Relaxed structures: I4/mcm TlInSe2(100) on Pmn21 Ag3PSe4(010)

1 cell of TlInSe2(100) on 1 of Ag3PSe4(010), with [001] along [001]; the film is strained by −0.7% and −1.2% in the plane and +1.1% along its normal. The learned potential PET-MAD placed the film on the substrate, for up to three pairs of terminations. DFT then relaxed up to 6 Å on each side of the interface, with the rest of the substrate held and the rest of the film rigid, and the same atoms of each slab alone.

The interface (24 Ag, 12 In, 8 P, 56 Se and 12 Tl atoms), relaxed in r2SCAN+rVV10:
112
Lattice="6.8173 0 0 0 7.9721 0 0 0 67.2" pbc="T T F"
Se 3.828 1.784 7.637
Se 3.832 6.195 7.636
Se 0.912 7.962 8.626
P 3.138 0.003 8.78
Ag 6.082 2.116 8.781
Ag 6.08 5.837 8.769
Ag 3.67 3.989 9.14
Se 0.799 3.983 9.669
Se 4.055 0.003 10.839
Ag 6.797 0 11.11
Se 4.387 3.985 11.673
P 6.618 3.987 11.65
Ag 3.01 1.806 12.404
Ag 3.01 6.166 12.404
Se 0.468 2.17 12.732
Se 0.468 5.802 12.732
Se 3.877 1.816 14.941
Se 3.877 6.157 14.941
Ag 6.419 2.18 15.268
Ag 6.419 5.792 15.268
Se 0.975 0 16.017
P 3.195 0 16.06
Ag 3.405 3.986 16.386
Se 0.72 3.986 16.76
Se 4.129 0 18.078
Ag 6.814 0 18.453
Se 4.384 3.986 18.822
P 6.604 3.986 18.778
Ag 3.01 1.806 19.57
Ag 3.01 6.166 19.57
Se 0.468 2.17 19.898
Se 0.468 5.802 19.898
Se 3.877 1.816 22.107
Se 3.877 6.157 22.107
Ag 6.419 2.18 22.434
Ag 6.419 5.792 22.434
Se 0.975 0 23.183
P 3.195 0 23.226
Ag 3.405 3.986 23.552
Se 0.72 3.986 23.926
Se 4.129 0 25.244
Ag 6.814 0 25.619
P 6.604 3.986 25.944
Se 4.384 3.986 25.988
Ag 3.01 1.806 26.736
Ag 3.01 6.166 26.736
Se 0.468 2.17 27.064
Se 0.468 5.802 27.064
Se 3.877 1.816 29.272
Se 3.877 6.157 29.272
Ag 6.419 2.18 29.6
Ag 6.419 5.792 29.6
Se 0.978 0.002 30.397
P 3.207 7.968 30.398
Ag 3.437 3.978 30.723
Se 0.727 4.008 31.099
Se 4.221 7.97 32.388
Ag 0.267 0.161 32.926
P 6.587 4.125 33.112
Se 4.358 4.032 33.155
Ag 2.715 1.872 33.318
Ag 2.878 6.242 33.832
Se 0.354 5.908 34.33
Se 0.432 2.385 34.362
Se 3.923 5.535 36.41
Se 0.643 0.292 36.672
Tl 5.727 2.813 37.718
Tl 2.345 2.872 37.827
In 5.683 6.795 37.838
In 2.295 6.787 37.981
Se 0.532 5.304 39.248
Se 4.027 0.273 39.303
Se 0.567 1.473 40.437
Se 3.975 4.221 40.434
In 2.271 2.845 41.864
In 5.679 2.842 41.87
Tl 2.27 6.827 41.868
Tl 5.68 6.828 41.868
Se 3.973 1.473 43.297
Se 0.568 4.209 43.3
Se 0.568 0.227 44.518
Se 3.974 5.463 44.515
Tl 2.271 2.841 45.949
Tl 5.678 2.841 45.949
In 5.68 6.831 45.945
In 2.27 6.828 45.951
Se 3.976 0.223 47.382
Se 0.564 5.459 47.378
Se 0.566 1.477 48.596
Se 3.977 4.213 48.599
In 2.271 2.845 50.026
In 5.679 2.842 50.032
Tl 2.27 6.827 50.03
Tl 5.68 6.828 50.03
Se 3.973 1.473 51.459
Se 0.568 4.209 51.462
Se 0.568 0.227 52.68
Se 3.974 5.463 52.677
Tl 2.271 2.841 54.111
Tl 5.678 2.841 54.111
In 2.27 6.828 54.113
In 5.68 6.831 54.107
Se 3.976 0.242 55.52
Se 0.566 5.44 55.521
Se 0.561 1.443 56.776
Se 3.971 4.246 56.777
Tl 2.251 6.823 58.06
Tl 5.66 6.84 58.06
In 2.266 2.843 58.227
In 5.674 2.845 58.231
Se 0.565 4.271 59.548
Se 3.97 1.421 59.554

The strained slab of I4/mcm TlInSe2(100) alone (12 In, 24 Se and 12 Tl atoms), relaxed in r2SCAN+rVV10:
48
Lattice="6.8173 0 0 0 7.9721 0 0 0 38.4" pbc="T T F"
Se 0.613 0.265 7.611
Se 4.021 5.464 7.612
In 2.263 6.764 8.976
In 5.672 6.938 8.974
Tl 2.065 2.625 9.131
Tl 5.47 3.102 9.134
Se 3.919 0.262 10.438
Se 0.508 5.464 10.438
Se 0.559 1.46 11.705
Se 3.973 4.258 11.701
In 2.262 2.862 13.1
In 5.669 2.86 13.106
Tl 2.26 6.845 13.104
Tl 5.67 6.845 13.104
Se 3.963 1.491 14.533
Se 0.558 4.227 14.537
Se 0.558 0.245 15.754
Se 3.965 5.481 15.751
Tl 2.261 2.859 17.185
Tl 5.669 2.859 17.185
In 2.26 6.846 17.187
In 5.67 6.848 17.181
Se 3.967 0.241 18.617
Se 0.555 5.477 18.614
Se 0.556 1.495 19.832
Se 3.967 4.231 19.835
In 2.262 2.862 21.262
In 5.669 2.86 21.268
Tl 2.26 6.845 21.265
Tl 5.67 6.845 21.266
Se 3.963 1.491 22.695
Se 0.558 4.227 22.698
Se 0.558 0.245 23.916
Se 3.965 5.481 23.913
Tl 2.261 2.859 25.347
Tl 5.669 2.859 25.346
In 2.26 6.846 25.349
In 5.67 6.848 25.343
Se 3.967 0.26 26.756
Se 0.556 5.457 26.757
Se 0.552 1.46 28.012
Se 3.961 4.264 28.013
Tl 2.241 6.84 29.296
Tl 5.651 6.857 29.296
In 2.256 2.861 29.463
In 5.664 2.863 29.467
Se 3.96 1.438 30.79
Se 0.555 4.288 30.784
